Relaxed structures: Co3Sn2 with Ga on 4 of 8 Sn sites

The cell and atoms relaxed within their starting symmetry. The learned potential PET-MAD chose the sites of any additives.

The crystal (Co12Ga4Sn4), relaxed in r2SCAN:
{"group": "Pnma", "cell": {"a": 6.979, "b": 5.075, "c": 8.014}, "sites": [["Co", "4c", 0.1028, 0.25, 0.867], ["Co", "8d", 0.2357, 0.5109, 0.1169], ["Ga", "4c", 0.0527, 0.75, 0.4083], ["Sn", "4c", 0.096, 0.75, 0.8502]]}
